Relaxed structures from a DFT study of these cases:
- the reaction MoO2Cl2 → MoO2Cl* + Cl* at a full inhibitor layer of butylphosphonic acid (bound by BuPO3H2 + OH* → PC4H10O3* + H2O; 3.3 per nm²), less one molecule per cell, on amorphous HfO2 with 6.7 OH per nm²
- MoO2Cl2 adsorbed on a full inhibitor layer of butylphosphonic acid (bound by BuPO3H2 + OH* → PC4H10O3* + H2O; 3.3 per nm²), less one molecule per cell, on amorphous HfO2 with 6.7 OH per nm²
- the reaction O-H* + MoO2Cl2 → O-MoO2Cl* + HCl at a full inhibitor layer of butylphosphonic acid (bound by BuPO3H2 + OH* → PC4H10O3* + H2O; 3.3 per nm²) on amorphous HfO2 with 6.7 OH per nm²
- the reaction [C4H9O3P]H* + MoO2Cl2 → [C4H9O3P]MoOCl2(OH)* at a full inhibitor layer of butylphosphonic acid (bound by BuPO3H2 + OH* → PC4H10O3* + H2O; 3.3 per nm²), less one molecule per cell, on amorphous HfO2 with 6.7 OH per nm²
- the reaction O-H* + MoO2Cl2 → O-MoO2Cl* + HCl at a full inhibitor layer of butylphosphonic acid (bound by BuPO3H2 + OH* → PC4H10O3* + H2O; 3.3 per nm²), less one molecule per cell, on amorphous HfO2 with 6.7 OH per nm²
- the reaction [C4H9O3P]H* + MoO2Cl2 → [C4H9O3P]MoO2Cl* + HCl at a full inhibitor layer of butylphosphonic acid (bound by BuPO3H2 + OH* → PC4H10O3* + H2O; 3.3 per nm²) on amorphous HfO2 with 6.7 OH per nm²
- the reaction MoO2Cl2 → MoO2Cl* + Cl* at a full inhibitor layer of butylphosphonic acid (bound by BuPO3H2 + OH* → PC4H10O3* + H2O; 3.3 per nm²) on amorphous HfO2 with 6.7 OH per nm²
- MoO2Cl2 adsorbed on a full inhibitor layer of butylphosphonic acid (bound by BuPO3H2 + OH* → PC4H10O3* + H2O; 3.3 per nm²) on amorphous HfO2 with 6.7 OH per nm²

They can include metastable forms and reference structures, such as a clean host or a free molecule. Learned potentials proposed many of the starting structures, and made any amorphous part.

A slab (C12ClH40Hf28MoO71P3), relaxed in r2SCAN+rVV10 with the first 49 atoms held:
156
Lattice="11.0452 0 0 -0.3012 10.8186 0 0 0 32.5" pbc="T T F"
H 3.936 6.808 6
O 4.147 7.473 6.655
H 0.503 1.544 7.021
H 2.618 3.776 7.005
O 1.034 0.885 7.479
O 1.971 3.436 7.627
H 6.892 8.544 7.691
O 1.544 9.102 7.869
O 9.528 8.735 8.066
Hf 3.057 7.979 8.209
H 4.377 10.627 8.22
O 2.018 6.307 8.3
O 4.565 9.685 8.312
O 6.901 8.257 8.61
Hf -0.088 9.996 8.559
O 10.165 4.413 8.75
Hf 2.333 1.742 8.914
O 4.261 1.958 8.916
Hf 1.026 4.792 8.981
H 6.879 6.044 8.958
O 9.872 0.572 9.287
O 6.962 5.309 9.578
O 7.571 2.533 9.751
Hf 8.725 8.243 9.782
O 1.72 0.124 9.932
Hf 5.617 9.168 10.042
O 1.548 3.061 10.13
Hf 8.717 4.309 10.109
O 3.958 7.954 10.117
Hf 5.618 2.347 10.356
O 9.403 6.454 10.389
O 10.53 9.066 10.431
O 5.564 0.263 10.567
Hf 8.797 1.012 10.78
O 7.66 9.826 10.836
O 0.983 5.385 10.872
O 5.046 4.194 10.951
O 6.887 7.56 10.973
O 9.74 2.813 11.216
Hf 6.206 5.764 11.69
O 1.466 8.172 11.661
Hf 0.733 10.249 11.7
Hf -0.152 6.857 11.828
Hf 0.517 3.438 11.92
O 7.726 4.499 11.956
O 4.279 2.079 12.061
O 6.846 1.814 12.203
Hf 3.387 7.977 12.179
O 5.192 9.052 12.168
O 9.936 0.159 12.267
O 0.976 1.451 12.301
O 4.21 6.097 12.369
O 2.816 10.143 12.567
Hf 5.159 0.3 12.661
O 10.356 5.029 12.652
Hf 7.392 8.7 12.745
Hf 4.025 4.01 12.763
O 9.399 8.087 12.77
O 2.138 3.772 13.165
O 6.77 6.861 13.403
O 6.688 10.46 13.517
Hf 7.45 3.093 13.647
O 0.432 9.871 13.686
O 0.384 6.873 13.931
Hf 10.814 1.049 13.958
O 5.633 4.087 13.963
O 8.866 1.747 14.233
O -0.005 3.112 14.192
O 3.109 8.033 14.231
O 8.233 4.824 14.517
O 4.416 0.231 14.556
Hf 10.237 5.081 14.696
Hf 10.165 8.549 14.73
Hf 2.245 10.07 14.715
O 7.94 8.739 14.84
O 1.655 1.105 14.976
O 3.285 5.095 15.028
H 4.781 6.985 14.986
Hf 7.939 0.15 15.159
O 6.574 1.834 15.184
Hf 1.873 3.298 15.226
Hf 7.448 6.607 15.31
Hf 1.943 6.808 15.38
O 9.658 10.523 15.399
O 5.35 6.569 15.65
O 3.8 2.723 15.67
O 9.482 6.818 15.655
O 0.922 5.075 15.77
O 0.966 8.616 15.775
Hf 4.956 4.472 16.056
Hf 4.968 1.15 16.279
O 9.659 4.005 16.6
O 6.899 5.071 16.686
O 3.209 10.168 16.684
O 6.319 10.617 16.739
H 10.115 0.886 16.913
H 7.595 4.418 16.855
O 0.816 2.717 16.971
H 6.326 9.744 17.158
O 9.618 1.611 17.342
O 2.616 7.01 17.302
O 7.111 7.773 17.319
P 10.43 2.997 17.422
O 5.569 2.877 17.485
H 1.182 0.377 17.74
H 9.939 9.719 17.729
O 4.109 5.064 17.839
H 6.273 7.465 17.751
H 7.802 7.653 17.986
H 1.059 8.595 18.233
P 3.052 10.458 18.224
O 4.147 0.976 18.257
P 3.561 6.4 18.337
H 9.421 5.91 18.401
O 4.764 7.362 18.59
C 1.321 10.698 18.61
C 10.177 9.353 18.735
H 4.346 8.344 18.834
H 9.846 8.309 18.76
C 0.647 9.348 18.906
O 3.641 9.421 19.128
C 10.474 3.436 19.157
H 8.333 3.813 19.242
Mo 5.182 2.798 19.339
H 0.34 4.028 19.286
H 1.557 0.581 19.448
C 9.35 5.701 19.476
H 7.229 6.151 19.644
H 8.345 10.162 19.597
H 10.64 2.502 19.7
C 9.255 4.193 19.69
H 2.102 5.231 19.723
H 10.043 0.382 19.791
C 9.422 10.157 19.783
O 3.607 3.06 19.904
H 10.29 6.059 19.917
C 2.668 6.158 19.86
H 1.951 6.98 19.944
H 0.904 9.046 19.926
O 6.056 4.107 19.952
H 8.289 7.527 20.047
C 8.174 6.44 20.105
Cl 6.242 1.109 20.465
H 9.159 3.994 20.761
H 9.589 9.748 20.782
H 4.373 5.37 20.929
C 3.548 6.063 21.106
H 8.085 6.194 21.166
H 3.996 7.042 21.303
H 2.307 4.624 22.092
C 2.752 5.599 22.319
H 1.921 6.291 22.5
H 4.437 4.783 23.403
C 3.621 5.491 23.564
H 4.063 6.457 23.818
H 3.046 5.15 24.427

A slab (C12Cl2H41Hf28MoO71P3), relaxed in r2SCAN+rVV10 with the first 49 atoms held:
158
Lattice="11.0452 0 0 -0.3012 10.8186 0 0 0 32.5" pbc="T T F"
H 3.936 6.808 6
O 4.147 7.473 6.655
H 0.503 1.544 7.021
H 2.618 3.776 7.005
O 1.034 0.885 7.479
O 1.971 3.436 7.627
H 6.892 8.544 7.691
O 1.544 9.102 7.869
O 9.528 8.735 8.066
Hf 3.057 7.979 8.209
H 4.377 10.627 8.22
O 2.018 6.307 8.3
O 4.565 9.685 8.312
O 6.901 8.257 8.61
Hf -0.088 9.996 8.559
O 10.165 4.413 8.75
Hf 2.333 1.742 8.914
O 4.261 1.958 8.916
Hf 1.026 4.792 8.981
H 6.879 6.044 8.958
O 9.872 0.572 9.287
O 6.962 5.309 9.578
O 7.571 2.533 9.751
Hf 8.725 8.243 9.782
O 1.72 0.124 9.932
Hf 5.617 9.168 10.042
O 1.548 3.061 10.13
Hf 8.717 4.309 10.109
O 3.958 7.954 10.117
Hf 5.618 2.347 10.356
O 9.403 6.454 10.389
O 10.53 9.066 10.431
O 5.564 0.263 10.567
Hf 8.797 1.012 10.78
O 7.66 9.826 10.836
O 0.983 5.385 10.872
O 5.046 4.194 10.951
O 6.887 7.56 10.973
O 9.74 2.813 11.216
Hf 6.206 5.764 11.69
O 1.466 8.172 11.661
Hf 0.733 10.249 11.7
Hf -0.152 6.857 11.828
Hf 0.517 3.438 11.92
O 7.726 4.499 11.956
O 4.279 2.079 12.061
O 6.846 1.814 12.203
Hf 3.387 7.977 12.179
O 5.192 9.052 12.168
O 9.932 0.173 12.264
O 0.972 1.455 12.325
O 4.21 6.096 12.376
O 2.803 10.125 12.548
Hf 5.184 0.299 12.656
Hf 4.018 4.006 12.744
O 10.354 5.025 12.651
O 9.394 8.091 12.763
Hf 7.38 8.713 12.752
O 2.14 3.786 13.181
O 6.776 6.85 13.403
O 6.679 10.46 13.539
Hf 7.438 3.063 13.664
O 0.427 9.875 13.685
O 0.399 6.883 13.913
Hf 10.779 1.051 13.985
O 5.611 4.07 13.977
O -0.007 3.112 14.221
O 3.12 8.058 14.247
O 8.828 1.723 14.285
O 4.287 0.332 14.487
O 8.235 4.784 14.537
Hf 10.24 5.053 14.687
Hf 10.152 8.535 14.711
Hf 2.199 10.085 14.698
O 7.934 8.699 14.844
O 1.608 1.139 15.036
H 4.797 7.026 15.01
O 3.299 5.113 15.057
O 6.504 1.821 15.184
Hf 7.944 0.094 15.26
Hf 1.874 3.297 15.272
Hf 7.463 6.595 15.301
O 9.648 10.469 15.333
Hf 1.939 6.839 15.379
O 9.491 6.795 15.649
O 0.927 5.114 15.731
O 5.363 6.58 15.659
O 3.804 2.765 15.837
O 0.96 8.608 15.783
Hf 4.948 4.501 16.031
Hf 4.922 1.081 16.207
O 5.911 10.252 16.332
O 9.76 3.922 16.634
O 6.911 5.033 16.679
O 3.098 10.246 16.685
H 7.678 4.45 16.797
H 5.955 9.415 16.806
O 1.051 3.012 17.172
O 2.619 6.926 17.342
O 7.193 7.74 17.299
H 6.759 2.593 17.545
O 5.787 2.715 17.591
Cl 8.216 0.893 17.698
P 10.788 3.612 17.72
H 1.074 0.424 17.826
H 6.417 7.444 17.834
O 4.214 5.055 17.908
H 7.938 7.893 17.893
H 9.795 9.881 18.049
O 4.047 1.089 18.236
H 0.945 8.656 18.159
P 2.975 10.527 18.224
H 0.562 5.799 18.316
P 3.649 6.414 18.345
H 9.628 1.916 18.412
H 9.253 6.214 18.463
O 4.823 7.449 18.458
H 4.4 8.396 18.718
C 1.26 10.728 18.662
O 10.244 2.594 18.788
C -0.035 5.024 18.797
C 0.627 9.354 18.935
H 9.784 8.368 18.953
C 10.15 9.403 18.968
O 3.653 9.509 19.083
C 9.639 5.551 19.245
H 8.921 4.727 19.319
H 1.499 0.576 19.525
Mo 5.168 2.506 19.529
H 0.519 4.648 19.662
H 1.01 8.979 19.89
O 5.996 3.885 20.039
H 2.387 5.356 20.025
C 2.929 6.301 19.975
H 2.194 7.108 20.044
H 10.236 0.338 20.23
H 8.5 10.147 20.18
C 9.59 10.121 20.188
O 5.993 1.262 20.274
H 7.963 7.57 20.281
Cl 3.175 2.761 20.625
C 9.674 6.261 20.593
H 10.416 7.068 20.577
H 4.719 5.633 20.984
H 7.56 6.004 20.984
C 8.305 6.803 20.983
C 3.943 6.392 21.115
H 4.445 7.363 21.079
H 9.912 9.623 21.107
H 10.017 5.548 21.35
H 8.318 7.261 21.973
H 2.76 5.248 22.498
C 3.279 6.212 22.475
H 2.51 6.983 22.606
H 5.046 5.505 23.507
C 4.288 6.284 23.612
H 4.802 7.248 23.617
H 3.808 6.156 24.584

A slab (C12Cl2H41Hf28MoO71P3), relaxed in r2SCAN+rVV10 with the first 49 atoms held:
158
Lattice="11.0452 0 0 -0.3012 10.8186 0 0 0 32.5" pbc="T T F"
H 3.936 6.808 6
O 4.147 7.473 6.655
H 0.503 1.544 7.021
H 2.618 3.776 7.005
O 1.034 0.885 7.479
O 1.971 3.436 7.627
H 6.892 8.544 7.691
O 1.544 9.102 7.869
O 9.528 8.735 8.066
Hf 3.057 7.979 8.209
H 4.377 10.627 8.22
O 2.018 6.307 8.3
O 4.565 9.685 8.312
O 6.901 8.257 8.61
Hf -0.088 9.996 8.559
O 10.165 4.413 8.75
Hf 2.333 1.742 8.914
O 4.261 1.958 8.916
Hf 1.026 4.792 8.981
H 6.879 6.044 8.958
O 9.872 0.572 9.287
O 6.962 5.309 9.578
O 7.571 2.533 9.751
Hf 8.725 8.243 9.782
O 1.72 0.124 9.932
Hf 5.617 9.168 10.042
O 1.548 3.061 10.13
Hf 8.717 4.309 10.109
O 3.958 7.954 10.117
Hf 5.618 2.347 10.356
O 9.403 6.454 10.389
O 10.53 9.066 10.431
O 5.564 0.263 10.567
Hf 8.797 1.012 10.78
O 7.66 9.826 10.836
O 0.983 5.385 10.872
O 5.046 4.194 10.951
O 6.887 7.56 10.973
O 9.74 2.813 11.216
Hf 6.206 5.764 11.69
O 1.466 8.172 11.661
Hf 0.733 10.249 11.7
Hf -0.152 6.857 11.828
Hf 0.517 3.438 11.92
O 7.726 4.499 11.956
O 4.279 2.079 12.061
O 6.846 1.814 12.203
Hf 3.387 7.977 12.179
O 5.192 9.052 12.168
O 9.93 0.17 12.263
O 0.966 1.454 12.318
O 4.207 6.093 12.378
O 10.35 5.024 12.64
O 2.81 10.129 12.555
Hf 5.174 0.294 12.662
Hf 4.013 4.006 12.743
O 9.393 8.09 12.76
Hf 7.375 8.718 12.753
O 2.138 3.766 13.194
O 6.765 6.855 13.399
O 6.668 10.459 13.554
Hf 7.436 3.055 13.67
O 0.435 9.875 13.682
O 0.401 6.874 13.905
Hf 10.773 1.052 13.979
O 5.597 4.044 13.987
O -0.021 3.114 14.218
O 3.125 8.056 14.249
O 8.823 1.716 14.297
O 4.299 0.331 14.511
O 8.227 4.792 14.516
Hf 10.233 5.059 14.673
Hf 10.151 8.534 14.704
Hf 2.195 10.09 14.711
O 7.933 8.696 14.839
O 1.606 1.147 15.021
H 4.79 7.04 15.023
O 3.297 5.1 15.054
O 6.521 1.823 15.22
Hf 7.946 0.081 15.278
Hf 1.861 3.285 15.281
Hf 7.456 6.598 15.295
O 9.652 10.461 15.31
Hf 1.936 6.837 15.373
O 9.488 6.795 15.634
O 0.922 5.104 15.729
O 5.359 6.576 15.657
O 0.964 8.601 15.773
O 3.786 2.764 15.924
Hf 4.941 4.502 16.033
Hf 4.933 1.084 16.236
O 5.902 10.237 16.351
O 9.688 3.973 16.617
H 7.696 4.446 16.749
O 6.915 5.019 16.666
O 3.023 10.314 16.716
H 6.063 9.539 16.995
O 0.926 2.96 17.141
O 2.627 6.922 17.33
O 7.218 7.718 17.308
H 6.829 2.629 17.553
O 5.859 2.667 17.63
P 10.708 3.645 17.704
Cl 8.348 0.647 17.763
H 6.381 7.464 17.773
H -0.247 9.991 17.751
O 4.239 5.07 17.916
H 7.934 7.639 17.95
H 0.801 5.659 18.128
H 9.23 5.999 18.16
O 4.167 1.033 18.296
H 1.313 1.058 18.323
P 3.665 6.43 18.335
P 2.962 10.553 18.263
H 9.587 1.937 18.44
O 4.829 7.477 18.43
H 0.784 8.862 18.603
C 0.061 5.089 18.685
H 4.375 8.411 18.696
C 0.292 9.838 18.688
C 1.634 0.146 18.832
O 10.094 2.709 18.805
C 9.893 5.966 19.032
O 3.553 9.448 19.079
H 10.25 6.991 19.189
Mo 5.268 2.464 19.577
H 0.536 4.72 19.599
H 9.473 9.247 19.582
H 7.184 6.368 19.764
H 1.781 0.407 19.885
C 10.364 9.817 19.866
H 2.394 5.404 20.03
C 2.952 6.339 19.97
H 2.236 7.165 20.042
H 10.309 0.015 20.061
O 6.113 3.842 20.055
H 8.763 4.492 20.131
C 9.115 5.518 20.264
O 6.061 1.229 20.372
Cl 3.261 2.804 20.618
C 7.933 6.431 20.559
H 8.25 7.473 20.665
H 4.741 5.64 20.963
H 0.169 8.163 20.984
H 9.797 5.502 21.123
C 3.978 6.413 21.101
H 4.496 7.375 21.06
C -0.077 9.22 21.131
H 0.847 9.729 21.421
H 7.425 6.143 21.481
H 10.279 9.284 21.974
H 2.788 5.286 22.491
C 3.32 6.243 22.465
H 2.563 7.025 22.599
H 5.082 5.511 23.49
C 4.335 6.301 23.598
H 4.862 7.258 23.602
H 3.858 6.178 24.572

A slab (C12H41Hf28O69P3), relaxed in r2SCAN+rVV10 with the first 49 atoms held:
153
Lattice="11.0452 0 0 -0.3012 10.8186 0 0 0 32.5" pbc="T T F"
H 3.936 6.808 6
O 4.147 7.473 6.655
H 0.503 1.544 7.021
H 2.618 3.776 7.005
O 1.034 0.885 7.479
O 1.971 3.436 7.627
H 6.892 8.544 7.691
O 1.544 9.102 7.869
O 9.528 8.735 8.066
Hf 3.057 7.979 8.209
H 4.377 10.627 8.22
O 2.018 6.307 8.3
O 4.565 9.685 8.312
O 6.901 8.257 8.61
Hf -0.088 9.996 8.559
O 10.165 4.413 8.75
Hf 2.333 1.742 8.914
O 4.261 1.958 8.916
Hf 1.026 4.792 8.981
H 6.879 6.044 8.958
O 9.872 0.572 9.287
O 6.962 5.309 9.578
O 7.571 2.533 9.751
Hf 8.725 8.243 9.782
O 1.72 0.124 9.932
Hf 5.617 9.168 10.042
O 1.548 3.061 10.13
Hf 8.717 4.309 10.109
O 3.958 7.954 10.117
Hf 5.618 2.347 10.356
O 9.403 6.454 10.389
O 10.53 9.066 10.431
O 5.564 0.263 10.567
Hf 8.797 1.012 10.78
O 7.66 9.826 10.836
O 0.983 5.385 10.872
O 5.046 4.194 10.951
O 6.887 7.56 10.973
O 9.74 2.813 11.216
Hf 6.206 5.764 11.69
O 1.466 8.172 11.661
Hf 0.733 10.249 11.7
Hf -0.152 6.857 11.828
Hf 0.517 3.438 11.92
O 7.726 4.499 11.956
O 4.279 2.079 12.061
O 6.846 1.814 12.203
Hf 3.387 7.977 12.179
O 5.192 9.052 12.168
O 9.936 0.157 12.271
O 0.979 1.448 12.304
O 4.209 6.099 12.369
O 2.815 10.146 12.574
Hf 5.155 0.303 12.671
O 10.357 5.028 12.651
Hf 7.397 8.699 12.733
Hf 4.021 4.011 12.757
O 9.403 8.087 12.771
O 2.138 3.762 13.167
O 6.766 6.868 13.395
O 6.692 10.455 13.495
Hf 7.451 3.089 13.644
O 0.435 9.876 13.692
O 0.38 6.88 13.939
Hf 10.82 1.052 13.96
O 5.629 4.08 13.957
O 8.876 1.749 14.236
O 0.006 3.113 14.19
O 3.095 8.036 14.236
O 8.218 4.842 14.504
O 4.411 0.246 14.568
Hf 10.224 5.077 14.689
Hf 10.172 8.549 14.736
Hf 2.25 10.081 14.716
O 7.944 8.746 14.834
H 4.764 6.984 14.95
O 1.641 1.111 15.01
O 3.264 5.089 15.022
Hf 7.935 0.142 15.135
O 6.575 1.807 15.137
Hf 1.873 3.316 15.24
Hf 7.438 6.625 15.302
Hf 1.937 6.814 15.407
O 9.66 10.533 15.425
O 5.334 6.576 15.619
O 3.784 2.721 15.711
O 9.475 6.819 15.666
O 0.9 5.087 15.781
O 0.96 8.623 15.795
Hf 4.96 4.48 16.041
Hf 5.002 1.173 16.311
O 9.631 3.874 16.485
O 6.901 5.118 16.682
O 3.224 10.154 16.697
O 6.331 10.591 16.72
H 10.106 0.858 16.834
H 7.558 4.42 16.817
O 0.837 2.793 17.056
H 6.348 9.696 17.093
O 5.751 2.877 17.343
O 2.601 6.985 17.339
O 7.038 7.792 17.319
P 10.41 2.973 17.416
O 9.737 1.524 17.463
H 6.17 7.503 17.743
H 1.316 0.768 17.842
O 4.11 5.035 17.813
H 7.713 7.633 17.99
H 5.349 2.95 18.217
H 0.817 9.871 18.204
P 3.041 10.52 18.199
O 4.199 0.966 18.31
P 3.621 6.398 18.326
H 9.34 5.458 18.528
C 1.315 10.791 18.529
O 4.773 7.372 18.577
H 8.159 4.23 18.926
H 4.128 8.625 18.883
C 10.219 3.588 19.102
C 9.124 4.648 19.232
O 3.515 9.424 19.173
H 0.14 4.013 19.389
H 1.848 2.39 19.715
H 2.05 5.288 19.682
H 10.034 2.739 19.764
C 2.771 6.09 19.878
C 1.257 0.34 19.971
H 0.171 0.482 20.014
H 5.265 4.665 20.019
H 2.201 6.994 20.109
H 8.496 7.255 20.123
H 7.091 6.183 20.233
C 1.953 1.603 20.471
H 3.908 3.658 20.461
H 3.027 1.417 20.551
C 8.996 5.213 20.641
H 1.187 10.322 20.637
C 8.062 6.417 20.679
C 4.544 4.474 20.82
H 9.986 5.502 21.012
C 3.693 5.721 21.045
H 8.63 4.433 21.317
H 4.347 6.572 21.263
H 7.887 6.767 21.698
C 1.416 2.08 21.812
H 0.35 2.314 21.754
H 5.897 3.16 21.897
H 3.072 5.571 21.935
C 5.283 4.044 22.079
H 1.935 2.979 22.151
H 5.939 4.841 22.439
H 1.543 1.315 22.581
H 4.584 3.804 22.884

A slab (C12Cl2H41Hf28MoO71P3), relaxed in r2SCAN+rVV10 with the first 49 atoms held:
158
Lattice="11.0452 0 0 -0.3012 10.8186 0 0 0 32.5" pbc="T T F"
H 3.936 6.808 6
O 4.147 7.473 6.655
H 0.503 1.544 7.021
H 2.618 3.776 7.005
O 1.034 0.885 7.479
O 1.971 3.436 7.627
H 6.892 8.544 7.691
O 1.544 9.102 7.869
O 9.528 8.735 8.066
Hf 3.057 7.979 8.209
H 4.377 10.627 8.22
O 2.018 6.307 8.3
O 4.565 9.685 8.312
O 6.901 8.257 8.61
Hf -0.088 9.996 8.559
O 10.165 4.413 8.75
Hf 2.333 1.742 8.914
O 4.261 1.958 8.916
Hf 1.026 4.792 8.981
H 6.879 6.044 8.958
O 9.872 0.572 9.287
O 6.962 5.309 9.578
O 7.571 2.533 9.751
Hf 8.725 8.243 9.782
O 1.72 0.124 9.932
Hf 5.617 9.168 10.042
O 1.548 3.061 10.13
Hf 8.717 4.309 10.109
O 3.958 7.954 10.117
Hf 5.618 2.347 10.356
O 9.403 6.454 10.389
O 10.53 9.066 10.431
O 5.564 0.263 10.567
Hf 8.797 1.012 10.78
O 7.66 9.826 10.836
O 0.983 5.385 10.872
O 5.046 4.194 10.951
O 6.887 7.56 10.973
O 9.74 2.813 11.216
Hf 6.206 5.764 11.69
O 1.466 8.172 11.661
Hf 0.733 10.249 11.7
Hf -0.152 6.857 11.828
Hf 0.517 3.438 11.92
O 7.726 4.499 11.956
O 4.279 2.079 12.061
O 6.846 1.814 12.203
Hf 3.387 7.977 12.179
O 5.192 9.052 12.168
O 9.944 0.172 12.262
O 0.981 1.461 12.321
O 4.212 6.103 12.371
O 10.33 5.029 12.628
O 2.808 10.139 12.558
Hf 5.18 0.304 12.669
Hf 4.023 3.998 12.749
Hf 7.395 8.698 12.749
O 9.404 8.097 12.776
O 2.127 3.822 13.161
O 6.819 6.843 13.396
O 6.699 10.457 13.522
Hf 7.439 3.091 13.641
O 0.431 9.878 13.688
O 5.642 4.148 13.925
O 0.398 6.855 13.922
Hf 10.8 1.049 13.98
O -0.003 3.126 14.205
O 3.073 8.046 14.245
O 8.86 1.758 14.253
O 4.372 0.253 14.532
O 8.255 4.766 14.594
Hf 10.24 5.084 14.636
Hf 10.159 8.559 14.734
Hf 2.232 10.077 14.698
H 4.784 7.002 14.896
O 7.916 8.719 14.87
O 1.625 1.133 15.026
O 6.527 1.831 15.106
O 3.221 5.15 15.061
Hf 7.929 0.155 15.197
Hf 1.867 3.322 15.223
Hf 7.463 6.621 15.328
Hf 1.919 6.826 15.43
O 9.631 10.5 15.355
O 3.812 2.774 15.523
O 5.342 6.609 15.582
O 9.502 6.798 15.632
O 0.851 5.086 15.807
O 0.934 8.625 15.794
Hf 4.936 4.53 16.011
Hf 4.932 1.213 16.243
H 5.755 9.55 16.584
O 6.113 10.447 16.591
O 9.701 3.617 16.686
O 6.854 5.142 16.706
O 3.2 10.13 16.662
H 8.797 2.372 16.812
H 7.463 4.43 16.93
O 8.415 1.47 17.135
O 1.085 2.881 17.172
O 5.671 2.91 17.305
O 7.239 7.647 17.346
O 2.559 7.01 17.395
H 7.571 8.525 17.562
P 10.805 3.376 17.719
O 4.132 5.106 17.798
H 6.345 7.525 17.784
H 1.121 0.536 18.16
O 3.951 1.114 18.172
H 5.264 2.997 18.175
H 0.903 9.59 18.191
P 3.019 10.536 18.154
H 0.544 5.512 18.274
P 3.69 6.488 18.305
H 9.039 5.633 18.398
O 4.842 7.492 18.393
C 1.308 10.503 18.644
O 10.279 2.204 18.672
O 9.02 10.213 18.675
C -0.063 4.776 18.809
H 4.281 8.728 18.764
Mo 8.837 0.973 18.916
O 3.781 9.593 19.105
C 9.66 5.394 19.267
H 10.367 7.412 19.422
Cl 6.674 0.867 19.533
H 0.518 4.424 19.667
H 9.099 4.671 19.874
H 5.608 4.84 19.862
H 2.325 5.438 19.917
H 7.863 7.409 19.857
C 3.056 6.246 19.965
C 9.889 6.67 20.073
H 2.517 7.158 20.24
C 1.127 10.513 20.165
H 1.319 1.821 20.438
H 4.277 3.848 20.429
H 0.069 10.353 20.393
H 2.943 1.176 20.562
C 8.597 7.235 20.647
H 1.667 9.663 20.592
C 4.953 4.662 20.721
C 1.901 0.98 20.835
H 10.599 6.468 20.884
C 4.136 5.923 21.007
H 4.813 6.778 21.105
Cl 9.345 1.306 21.16
H 8.768 8.18 21.166
H 8.152 6.536 21.36
H 6.401 3.363 21.693
C 5.785 4.235 21.923
H 3.638 5.808 21.976
H 6.45 5.039 22.245
C 1.776 0.923 22.35
H 0.744 0.733 22.653
H 2.397 0.124 22.761
H 2.093 1.86 22.811
H 5.147 3.977 22.771
